Relaxed structures: I4/mcm Mo5Si3(110) on R-3m Sb(01-15)

3 cells of Mo5Si3(110) on 3 of Sb(01-15), with [1-1-3] along [31-4-1]; the film is strained by −0.5% and −4.7% in the plane and +2.4% along its normal. The learned potential PET-MAD placed the film on the substrate, for up to three pairs of terminations. DFT then relaxed up to 6 Å on each side of the interface, with the rest of the substrate held and the rest of the film rigid, and the same atoms of each slab alone.

The interface (60 Mo, 36 Sb and 36 Si atoms), relaxed in r2SCAN+rVV10:
132
Lattice="-6.4945 -7.3031 0 6.4945 -7.3031 0 0 0 38.4" pbc="T T F"
Sb 0.002 -11.33 6.902
Sb -2.163 -4.027 6.902
Sb 2.167 -4.027 6.902
Sb -4.328 -5.806 7.613
Sb 0.002 -5.807 7.613
Sb 4.332 -5.807 7.613
Sb -2.17 -8.277 8.723
Sb 2.16 -8.277 8.723
Sb -0.005 -0.974 8.723
Sb -0.003 -10.05 9.464
Sb -2.168 -2.747 9.464
Sb 2.161 -2.747 9.464
Sb -4.336 -5.127 10.483
Sb -0.006 -5.127 10.483
Sb 4.323 -5.127 10.483
Sb -0.006 -14.217 11.263
Sb -2.171 -6.914 11.263
Sb 2.159 -6.914 11.263
Sb -4.331 -9.16 12.592
Sb -0.015 -9.162 12.59
Sb 4.323 -9.199 12.584
Sb 2.18 -10.932 13.266
Sb -0.03 -3.628 13.268
Sb -2.172 -11.006 13.445
Sb -2.174 -5.834 14.008
Sb -0.1 -13.223 14.643
Sb 2.242 -5.919 14.645
Sb -4.229 -7.596 15.006
Sb -0.12 -7.597 15.004
Sb 4.318 -7.684 15.878
Sb -2.18 -9.818 16.261
Sb -2.183 -4.398 16.499
Sb 0.889 -12.13 17.213
Sb 1.244 -4.827 17.213
Sb 1.179 -9.08 17.255
Sb 0.955 -1.778 17.253
Mo -3.504 -10.429 18.597
Mo -0.856 -10.428 18.597
Si -2.18 -7.903 18.626
Mo -3.475 -5.573 18.738
Mo -0.887 -5.572 18.737
Si 4.314 -5.518 18.684
Si -2.18 -2.999 18.703
Mo 3.067 -7.892 18.758
Mo 5.561 -7.891 18.757
Mo 0.086 -12.848 19.737
Mo 2.037 -10.441 19.675
Mo -4.473 -8.006 19.653
Mo 0.112 -8.005 19.654
Mo 2.047 -5.544 19.737
Mo 0.097 -3.138 19.675
Si 0.013 -10.414 21.032
Mo -2.181 -9.19 20.996
Si 2.12 -3.112 21.032
Mo -2.18 -11.65 21.066
Mo 4.314 -9.21 21.088
Si 2.112 -8.003 21.091
Mo -2.18 -6.799 21.085
Mo 4.314 -6.742 21.122
Si -4.376 -5.581 21.093
Si 0.015 -5.58 21.092
Mo -2.181 -4.335 21.051
Si 0.021 -0.699 21.09
Mo 0.126 -12.867 22.5
Mo 2.004 -10.435 22.469
Mo -4.483 -7.999 22.48
Mo 0.121 -7.998 22.48
Mo 2.007 -5.564 22.499
Mo 0.129 -3.132 22.469
Si -2.181 -8.017 23.374
Si 4.313 -5.542 23.399
Si -2.181 -3.14 23.385
Mo -3.462 -10.427 23.497
Mo -0.9 -10.428 23.496
Mo 3.034 -8.004 23.527
Mo 5.594 -8.005 23.526
Mo -3.46 -5.56 23.523
Mo -0.902 -5.561 23.523
Si 1.066 -11.649 24.549
Si 1.066 -9.215 24.545
Si -5.428 -6.78 24.545
Si 1.066 -6.78 24.549
Si 1.066 -4.346 24.545
Si 1.066 -1.911 24.549
Mo -0.898 -12.869 25.585
Mo 3.03 -10.433 25.586
Mo -3.464 -7.999 25.586
Mo -0.899 -8.001 25.585
Mo 3.03 -5.564 25.586
Mo -0.898 -3.132 25.585
Si -2.179 -10.434 25.714
Si 4.315 -7.999 25.714
Si -2.179 -5.565 25.714
Mo 0.12 -10.433 26.601
Mo 2.013 -8 26.6
Mo -4.481 -5.566 26.6
Mo 0.12 -5.564 26.601
Mo 2.013 -3.131 26.6
Mo 0.12 -0.695 26.601
Si 0.025 -12.857 28.015
Mo -2.185 -11.644 28.013
Si 2.109 -10.446 28.016
Mo -2.177 -9.226 28.013
Mo 4.31 -9.21 28.013
Si -4.386 -8.012 28.016
Si 0.025 -7.988 28.015
Mo -2.185 -6.776 28.013
Mo 4.317 -6.791 28.013
Si 2.109 -5.577 28.016
Mo -2.177 -4.357 28.013
Si 0.025 -3.12 28.015
Mo 0.097 -10.433 29.441
Mo 2.038 -8.002 29.439
Mo -4.456 -5.568 29.439
Mo 0.097 -5.565 29.441
Mo 2.038 -3.134 29.439
Mo 0.097 -0.696 29.441
Mo -0.882 -12.876 30.408
Mo 3.024 -10.436 30.404
Mo -3.47 -8.001 30.404
Mo -0.882 -8.008 30.408
Mo 3.024 -5.567 30.404
Mo -0.882 -3.139 30.408
Si -2.178 -10.436 30.478
Si 4.316 -8.002 30.478
Si -2.178 -5.568 30.478
Si 1.067 -11.652 31.515
Si 1.074 -9.218 31.525
Si -5.421 -6.783 31.525
Si 1.067 -6.783 31.515
Si 1.074 -4.349 31.525
Si 1.067 -1.915 31.515

The strained slab of I4/mcm Mo5Si3(110) alone (60 Mo and 36 Si atoms), relaxed in r2SCAN+rVV10:
96
Lattice="-6.4945 -7.3031 0 6.4945 -7.3031 0 0 0 25.92" pbc="T T F"
Si -2.185 -7.972 6.472
Si 4.31 -5.538 6.471
Si -2.185 -3.103 6.471
Mo -3.455 -10.407 6.724
Mo -0.915 -10.406 6.724
Mo 3.039 -7.972 6.724
Mo 5.579 -7.972 6.724
Mo -3.455 -5.538 6.724
Mo -0.915 -5.537 6.724
Mo 0.156 -12.841 7.512
Mo 1.969 -10.405 7.511
Mo -4.525 -7.971 7.511
Mo 0.156 -7.972 7.512
Mo 1.969 -5.537 7.511
Mo 0.156 -3.103 7.512
Mo -2.185 -11.648 8.949
Mo -2.185 -9.164 8.95
Mo 4.31 -9.214 8.949
Mo -2.185 -6.779 8.949
Mo 4.309 -6.73 8.95
Mo -2.185 -4.295 8.95
Si 0.01 -10.405 9.004
Si 2.115 -7.972 9.004
Si -4.38 -5.538 9.004
Si 0.01 -5.537 9.004
Si 2.115 -3.103 9.004
Si 0.01 -0.668 9.004
Mo 0.109 -12.84 10.342
Mo 2.016 -10.406 10.342
Mo -4.478 -7.972 10.342
Mo 0.108 -7.971 10.342
Mo 2.016 -5.538 10.342
Mo 0.109 -3.102 10.342
Si -2.185 -7.972 11.275
Si 4.309 -5.537 11.275
Si -2.185 -3.103 11.275
Mo -3.469 -10.406 11.412
Mo -0.9 -10.407 11.411
Mo 3.025 -7.971 11.412
Mo 5.594 -7.972 11.411
Mo -3.47 -5.537 11.412
Mo -0.901 -5.538 11.411
Si 1.062 -11.622 12.433
Si 1.062 -9.188 12.429
Si -5.433 -6.754 12.429
Si 1.062 -6.753 12.433
Si 1.062 -4.319 12.429
Si 1.062 -1.885 12.433
Mo -0.903 -12.843 13.469
Mo 3.026 -10.406 13.47
Mo -3.469 -7.972 13.47
Mo -0.903 -7.974 13.469
Mo 3.026 -5.538 13.47
Mo -0.903 -3.105 13.469
Si -2.184 -10.407 13.598
Si 4.311 -7.973 13.598
Si -2.184 -5.538 13.598
Mo 0.116 -10.406 14.486
Mo 2.009 -7.973 14.484
Mo -4.486 -5.539 14.484
Mo 0.116 -5.537 14.486
Mo 2.009 -3.105 14.484
Mo 0.116 -0.669 14.486
Si 0.02 -12.83 15.899
Mo -2.189 -11.618 15.897
Si 2.105 -10.419 15.9
Mo -2.182 -9.199 15.898
Mo 4.305 -9.183 15.897
Si -4.39 -7.985 15.9
Si 0.02 -7.962 15.899
Mo 4.313 -6.765 15.898
Mo -2.189 -6.749 15.897
Si 2.105 -5.551 15.9
Mo -2.182 -4.33 15.898
Si 0.02 -3.093 15.899
Mo 0.093 -10.407 17.325
Mo 2.034 -7.976 17.323
Mo -4.46 -5.541 17.323
Mo 0.093 -5.538 17.325
Mo 2.034 -3.107 17.323
Mo 0.093 -0.669 17.325
Mo -0.887 -12.85 18.292
Mo 3.02 -10.409 18.289
Mo -3.474 -7.975 18.289
Mo -0.887 -7.981 18.292
Mo 3.02 -5.54 18.289
Mo -0.887 -3.112 18.292
Si -2.183 -10.41 18.363
Si 4.312 -7.975 18.363
Si -2.183 -5.541 18.363
Si 1.063 -11.625 19.399
Si 1.069 -9.191 19.409
Si -5.425 -6.757 19.409
Si 1.063 -6.757 19.399
Si 1.069 -4.322 19.409
Si 1.063 -1.888 19.399

The interface (60 Mo, 36 Sb and 36 Si atoms), relaxed in r2SCAN+rVV10:
132
Lattice="-6.4945 -7.3031 0 6.4945 -7.3031 0 0 0 38.4" pbc="T T F"
Sb 0.002 -11.33 6.747
Sb -2.163 -4.027 6.747
Sb 2.167 -4.027 6.747
Sb -4.328 -5.806 7.457
Sb 0.002 -5.807 7.457
Sb 4.332 -5.807 7.457
Sb -2.17 -8.277 8.567
Sb 2.16 -8.277 8.567
Sb -0.005 -0.974 8.567
Sb -0.003 -10.05 9.309
Sb -2.168 -2.747 9.309
Sb 2.161 -2.747 9.309
Sb -4.336 -5.127 10.327
Sb -0.006 -5.127 10.327
Sb 4.323 -5.127 10.327
Sb -0.006 -14.217 11.107
Sb -2.171 -6.914 11.107
Sb 2.159 -6.914 11.107
Sb -0.058 -9.18 12.32
Sb 4.415 -9.049 12.377
Sb -4.279 -9.183 12.478
Sb 2.157 -10.955 13.044
Sb 0.009 -3.58 13.2
Sb -2.163 -10.951 13.254
Sb 2.158 -5.842 14.01
Sb -2.087 -5.927 14.096
Sb 0.217 -13.027 14.302
Sb 0.082 -7.748 14.832
Sb 4.4 -7.48 14.89
Sb -4.289 -7.672 15.136
Sb 2.528 -9.662 15.658
Sb -0.08 -2.104 16.491
Sb -2.075 -9.659 16.617
Sb -1.963 -4.486 16.598
Sb 1.01 -11.823 17.26
Sb 1.393 -6.48 17.415
Si -5.005 -7.084 17.844
Si 1.294 -3.882 17.875
Si 1.363 -9.151 17.963
Mo -0.604 -10.296 18.913
Si -1.938 -7.836 18.88
Mo -3.262 -5.42 18.913
Mo -3.246 -10.253 19.024
Mo 5.867 -7.933 18.962
Mo 3.278 -7.833 19.029
Si 4.568 -5.475 18.955
Mo -0.634 -5.392 18.975
Si -1.94 -2.922 19.036
Mo 0.367 -12.766 19.918
Mo 0.356 -7.821 19.94
Mo 2.269 -10.351 19.962
Mo -4.192 -7.897 20.011
Mo 2.275 -5.405 19.965
Mo 0.372 -2.973 20.019
Mo -1.91 -11.525 21.349
Si 0.271 -10.316 21.343
Mo -1.901 -9.053 21.317
Mo -1.929 -6.658 21.329
Si -4.13 -5.452 21.339
Mo 4.553 -9.095 21.396
Si 2.357 -7.876 21.367
Mo 4.556 -6.625 21.351
Si 0.261 -5.416 21.362
Mo -1.935 -4.201 21.361
Si 2.393 -3.012 21.399
Si 0.254 -0.538 21.359
Mo 0.38 -12.741 22.758
Mo 2.254 -10.298 22.767
Mo -4.236 -7.862 22.783
Mo 0.374 -7.859 22.768
Mo 2.26 -5.432 22.753
Mo 0.374 -2.99 22.766
Si -1.927 -7.869 23.663
Si 4.567 -5.429 23.669
Si -1.933 -3.007 23.685
Mo -3.209 -10.3 23.803
Mo -0.645 -10.301 23.801
Mo 3.286 -7.865 23.803
Mo 5.85 -7.867 23.801
Mo -3.209 -5.431 23.803
Mo -0.645 -5.432 23.801
Si 1.32 -11.515 24.841
Si 1.319 -9.081 24.837
Si -5.175 -6.646 24.837
Si 1.32 -6.646 24.841
Si 1.319 -4.212 24.837
Si 1.32 -1.777 24.841
Mo -0.645 -12.735 25.876
Mo 3.283 -10.299 25.878
Mo -3.211 -7.865 25.878
Mo -0.645 -7.867 25.876
Mo 3.283 -5.43 25.878
Mo -0.645 -2.998 25.876
Si -1.926 -10.3 26.006
Si 4.568 -7.865 26.006
Si -1.926 -5.431 26.006
Mo 0.375 -10.299 26.897
Mo 2.265 -7.865 26.897
Mo -4.229 -5.431 26.897
Mo 0.375 -5.431 26.897
Mo 2.265 -2.997 26.897
Mo 0.375 -0.562 26.897
Si 0.274 -12.699 28.29
Mo -1.927 -11.503 28.312
Si 2.366 -10.337 28.292
Mo -1.928 -9.098 28.311
Mo 4.567 -9.069 28.312
Si -4.128 -7.903 28.292
Si 0.274 -7.83 28.29
Mo 4.567 -6.664 28.311
Mo -1.927 -6.635 28.312
Si 2.366 -5.468 28.292
Mo -1.928 -4.23 28.311
Si 0.274 -2.962 28.29
Mo 0.364 -10.221 29.722
Mo 2.278 -7.943 29.719
Mo -4.217 -5.509 29.719
Mo 0.364 -5.352 29.722
Mo 2.278 -3.074 29.719
Mo 0.364 -0.484 29.722
Mo 3.263 -10.315 30.648
Mo -3.231 -7.881 30.648
Mo 3.263 -5.446 30.648
Mo -0.609 -12.727 30.65
Mo -0.609 -7.859 30.65
Mo -0.609 -2.99 30.65
Si -1.925 -10.302 30.758
Si 4.57 -7.868 30.758
Si -1.925 -5.434 30.758
Si 1.324 -11.515 31.68
Si 1.324 -6.646 31.68
Si 1.324 -1.778 31.68

The strained slab of I4/mcm Mo5Si3(110) alone (60 Mo and 36 Si atoms), relaxed in r2SCAN+rVV10:
96
Lattice="-6.4945 -7.3031 0 6.4945 -7.3031 0 0 0 26.88" pbc="T T F"
Si 1.325 -9.048 6.559
Si -5.169 -6.614 6.559
Si 1.325 -4.179 6.559
Si -1.92 -7.832 7.467
Si 4.574 -5.398 7.467
Si -1.92 -2.963 7.466
Mo -3.259 -10.273 7.659
Mo -0.583 -10.259 7.659
Mo 3.235 -7.839 7.659
Mo 5.912 -7.825 7.659
Mo -3.259 -5.405 7.659
Mo -0.583 -5.39 7.659
Mo 0.41 -12.613 8.528
Mo 2.244 -10.354 8.527
Mo -4.251 -7.919 8.527
Mo 0.41 -7.744 8.528
Mo 2.244 -5.485 8.527
Mo 0.41 -2.875 8.528
Mo -1.925 -11.512 9.927
Mo 4.57 -9.078 9.927
Mo -1.917 -9.02 9.927
Mo -1.924 -6.643 9.927
Mo 4.578 -6.586 9.927
Mo -1.917 -4.152 9.927
Si 0.268 -10.23 9.994
Si 2.386 -7.867 9.995
Si -4.108 -5.433 9.995
Si 0.268 -5.362 9.994
Si 2.386 -2.998 9.995
Si 0.268 -0.493 9.994
Mo 0.378 -12.697 11.349
Mo 2.275 -10.27 11.349
Mo -4.219 -7.835 11.349
Mo 0.378 -7.828 11.349
Mo 2.275 -5.401 11.349
Mo 0.378 -2.959 11.349
Si -1.921 -7.832 12.266
Si 4.574 -5.398 12.266
Si -1.921 -2.963 12.266
Mo -3.203 -10.266 12.402
Mo -0.638 -10.267 12.4
Mo 3.292 -7.832 12.402
Mo 5.856 -7.833 12.4
Mo -3.203 -5.397 12.402
Mo -0.638 -5.399 12.4
Si 1.326 -11.481 13.439
Si 1.325 -9.047 13.435
Si -5.169 -6.613 13.435
Si 1.326 -6.612 13.439
Si 1.325 -4.178 13.435
Si 1.326 -1.744 13.439
Mo -0.639 -12.702 14.475
Mo 3.29 -10.266 14.476
Mo -3.205 -7.831 14.476
Mo -0.639 -7.833 14.475
Mo 3.29 -5.397 14.476
Mo -0.639 -2.964 14.475
Si -1.92 -10.266 14.604
Si 4.575 -7.832 14.604
Si -1.92 -5.397 14.604
Mo 0.381 -10.266 15.496
Mo 2.271 -7.832 15.495
Mo -4.223 -5.397 15.495
Mo 0.381 -5.397 15.496
Mo 2.271 -2.963 15.495
Mo 0.381 -0.528 15.496
Si 0.28 -12.665 16.888
Mo -1.921 -11.47 16.91
Si 2.372 -10.303 16.891
Mo -1.921 -9.065 16.909
Mo 4.574 -9.035 16.91
Si -4.122 -7.869 16.891
Si 0.28 -7.797 16.888
Mo -1.921 -6.601 16.91
Mo 4.573 -6.63 16.909
Si 2.372 -5.435 16.891
Mo -1.921 -4.196 16.909
Si 0.28 -2.928 16.888
Mo 0.371 -10.187 18.321
Mo 2.284 -7.91 18.317
Mo -4.211 -5.475 18.317
Mo 0.371 -5.319 18.321
Mo 2.284 -3.041 18.317
Mo 0.37 -0.45 18.321
Mo -0.603 -12.694 19.249
Mo 3.269 -10.281 19.247
Mo -3.225 -7.847 19.247
Mo -0.603 -7.825 19.249
Mo 3.269 -5.413 19.247
Mo -0.603 -2.956 19.249
Si -1.919 -10.269 19.356
Si 4.576 -7.834 19.356
Si -1.919 -5.4 19.356
Si 1.33 -11.481 20.278
Si 1.33 -6.613 20.278
Si 1.33 -1.744 20.278

The interface (60 Mo, 36 Sb and 36 Si atoms), relaxed in r2SCAN+rVV10:
132
Lattice="-6.4945 -7.3031 0 6.4945 -7.3031 0 0 0 38.4" pbc="T T F"
Sb 0.002 -11.33 6.873
Sb -2.163 -4.027 6.873
Sb 2.167 -4.027 6.873
Sb -4.328 -5.806 7.583
Sb 0.002 -5.807 7.583
Sb 4.332 -5.807 7.583
Sb -2.17 -8.277 8.693
Sb 2.16 -8.277 8.693
Sb -0.005 -0.974 8.693
Sb -0.003 -10.05 9.434
Sb -2.168 -2.747 9.434
Sb 2.161 -2.747 9.434
Sb -4.336 -5.127 10.453
Sb -0.006 -5.127 10.453
Sb 4.323 -5.127 10.453
Sb -0.006 -14.217 11.233
Sb -2.171 -6.914 11.233
Sb 2.159 -6.914 11.233
Sb -4.367 -9.176 12.572
Sb 4.332 -9.162 12.592
Sb -0.103 -9.091 12.573
Sb -0.01 -3.674 13.248
Sb -2.174 -10.945 13.258
Sb 2.108 -10.899 13.32
Sb -2.294 -5.903 14.098
Sb -0.099 -13.34 14.23
Sb 2.14 -6 14.559
Sb -4.355 -7.64 15.057
Sb 4.313 -7.839 15.172
Sb -0.17 -7.614 15.209
Sb 1.775 -9.899 16.067
Sb -0.711 -11.357 16.242
Sb -0.829 -3.898 16.586
Sb -3.364 -9.606 17.407
Sb 3.103 -5.443 17.402
Sb -3.529 -4.866 17.399
Si -0.014 -12.438 18.636
Si -0.045 -7.587 18.605
Si -0.053 -0.235 18.648
Si 0.033 -9.99 18.687
Si -0.021 -5.15 18.718
Si -0.068 -2.65 18.717
Mo -4.616 -8.797 19.741
Mo -1.975 -8.819 19.722
Mo 1.876 -6.365 19.716
Mo 4.498 -6.347 19.726
Mo 1.89 -11.22 19.827
Si 3.18 -8.803 19.768
Si -3.304 -6.424 19.808
Mo -2.02 -3.907 19.796
Si 3.191 -3.918 19.816
Mo -1.004 -11.233 20.767
Mo 0.903 -8.772 20.802
Mo -5.597 -6.381 20.789
Mo -1.019 -6.381 20.758
Mo 0.894 -3.913 20.787
Mo -1.033 -1.457 20.783
Si 0.991 -11.22 22.205
Mo -3.308 -10.023 22.165
Mo 3.191 -10.001 22.18
Si -1.12 -8.79 22.17
Mo -3.308 -7.569 22.184
Mo 3.184 -7.593 22.16
Si 0.988 -6.371 22.163
Si 5.372 -6.367 22.171
Mo -3.314 -5.16 22.17
Mo 3.178 -5.136 22.165
Si -1.121 -3.941 22.19
Si 0.991 -1.476 22.169
Mo -1.013 -11.232 23.583
Mo 0.869 -8.797 23.598
Mo -5.625 -6.367 23.591
Mo -1.005 -6.358 23.587
Mo 0.875 -3.927 23.586
Mo -1.002 -1.501 23.591
Si 3.178 -8.797 24.492
Si -3.316 -6.363 24.492
Si 3.178 -3.929 24.492
Mo 1.897 -11.232 24.621
Mo -4.598 -8.797 24.621
Mo -2.033 -8.799 24.619
Mo 1.897 -6.363 24.621
Mo 4.461 -6.364 24.619
Mo -2.034 -3.93 24.619
Si -0.07 -12.447 25.655
Si -0.069 -10.012 25.659
Si -0.07 -7.579 25.655
Si -0.069 -5.144 25.659
Si -0.07 -2.71 25.655
Si -0.069 -0.275 25.659
Mo -2.032 -11.231 26.69
Mo 1.895 -8.797 26.69
Mo 4.462 -8.796 26.69
Mo -4.6 -6.363 26.69
Mo -2.032 -6.362 26.69
Mo 1.895 -3.929 26.69
Si -3.315 -8.796 26.791
Si 3.179 -6.362 26.791
Si -3.315 -3.927 26.791
Mo 0.88 -11.233 27.72
Mo -1.016 -8.795 27.72
Mo 0.88 -6.364 27.72
Mo 5.478 -6.361 27.72
Mo -1.016 -3.926 27.72
Mo 0.88 -1.495 27.72
Si -1.114 -11.216 29.084
Mo -3.321 -9.993 29.123
Mo 3.183 -10.036 29.125
Si 0.977 -8.811 29.085
Mo -3.312 -7.601 29.125
Mo 3.173 -7.559 29.123
Si -5.517 -6.377 29.085
Si -1.114 -6.347 29.084
Mo 3.183 -5.167 29.125
Mo -3.321 -5.124 29.123
Si 0.977 -3.943 29.085
Si -1.114 -1.478 29.084
Mo 0.874 -11.235 30.534
Mo -1.008 -8.796 30.535
Mo 0.874 -6.367 30.534
Mo 5.486 -6.362 30.535
Mo -1.008 -3.928 30.535
Mo 0.874 -1.498 30.534
Mo -2.065 -11.235 31.362
Mo 1.933 -8.803 31.362
Mo 4.43 -8.801 31.362
Mo -4.561 -6.369 31.362
Mo -2.064 -6.367 31.362
Mo 1.933 -3.934 31.362
Si -3.312 -8.805 31.576
Si 3.182 -6.371 31.576
Si -3.312 -3.936 31.576

The strained slab of I4/mcm Mo5Si3(110) alone (60 Mo and 36 Si atoms), relaxed in r2SCAN+rVV10:
96
Lattice="-6.4945 -7.3031 0 6.4945 -7.3031 0 0 0 25.92" pbc="T T F"
Si -0.099 -12.45 6.585
Si -0.099 -10.016 6.585
Si -0.099 -7.581 6.585
Si -0.099 -5.147 6.585
Si -0.099 -2.712 6.585
Si -0.099 -0.278 6.584
Si 3.149 -8.799 7.528
Si -3.346 -6.364 7.528
Si 3.149 -3.93 7.528
Mo 1.858 -11.233 7.625
Mo -4.636 -8.799 7.625
Mo -2.055 -8.799 7.624
Mo 1.858 -6.364 7.625
Mo 4.439 -6.364 7.624
Mo -2.055 -3.93 7.624
Mo -1.068 -11.233 8.649
Mo 0.871 -8.799 8.648
Mo -5.623 -6.364 8.648
Mo -1.068 -6.364 8.649
Mo 0.871 -3.93 8.648
Mo -1.068 -1.495 8.649
Si 0.967 -11.234 10.015
Mo -3.346 -10.042 9.992
Mo 3.148 -9.99 9.993
Si -1.165 -8.798 10.014
Mo -3.346 -7.555 9.993
Mo 3.148 -7.607 9.992
Si 0.967 -6.365 10.015
Si 5.33 -6.363 10.014
Mo -3.346 -5.173 9.992
Mo 3.148 -5.121 9.993
Si -1.165 -3.929 10.014
Si 0.967 -1.496 10.015
Mo -1.033 -11.232 11.419
Mo 0.835 -8.799 11.419
Mo -5.659 -6.365 11.419
Mo -1.033 -6.364 11.419
Mo 0.835 -3.93 11.419
Mo -1.033 -1.495 11.419
Si 3.148 -8.798 12.323
Si -3.346 -6.364 12.323
Si 3.148 -3.93 12.323
Mo 1.866 -11.233 12.453
Mo -4.628 -8.798 12.453
Mo -2.064 -8.8 12.451
Mo 1.866 -6.364 12.453
Mo 4.431 -6.365 12.451
Mo -2.064 -3.931 12.451
Si -0.1 -12.448 13.486
Si -0.1 -10.014 13.49
Si -0.1 -7.58 13.486
Si -0.1 -5.145 13.49
Si -0.1 -2.711 13.486
Si -0.1 -0.276 13.49
Mo -2.063 -11.232 14.521
Mo 1.864 -8.798 14.522
Mo 4.432 -8.798 14.521
Mo -4.63 -6.364 14.522
Mo -2.063 -6.363 14.521
Mo 1.864 -3.93 14.522
Si -3.346 -8.797 14.622
Si 3.149 -6.363 14.622
Si -3.346 -3.928 14.622
Mo 0.85 -11.234 15.551
Mo -1.047 -8.796 15.552
Mo 0.85 -6.365 15.551
Mo 5.448 -6.362 15.552
Mo -1.047 -3.928 15.552
Mo 0.85 -1.496 15.551
Si -1.144 -11.217 16.915
Si 0.947 -8.812 16.917
Si -5.548 -6.378 16.917
Si -1.144 -6.348 16.915
Si 0.947 -3.944 16.917
Si -1.144 -1.48 16.915
Mo -3.352 -9.994 16.955
Mo 3.152 -10.037 16.957
Mo -3.342 -7.602 16.957
Mo 3.143 -7.56 16.955
Mo 3.152 -5.168 16.957
Mo -3.352 -5.125 16.955
Mo 0.844 -11.236 18.366
Mo -1.039 -8.797 18.367
Mo 0.844 -6.368 18.366
Mo 5.456 -6.363 18.367
Mo -1.039 -3.929 18.367
Mo 0.844 -1.499 18.366
Mo -2.095 -11.236 19.193
Mo 1.903 -8.804 19.193
Mo 4.399 -8.802 19.193
Mo -4.592 -6.37 19.193
Mo -2.095 -6.368 19.193
Mo 1.903 -3.935 19.193
Si -3.343 -8.806 19.407
Si 3.152 -6.372 19.407
Si -3.343 -3.938 19.407
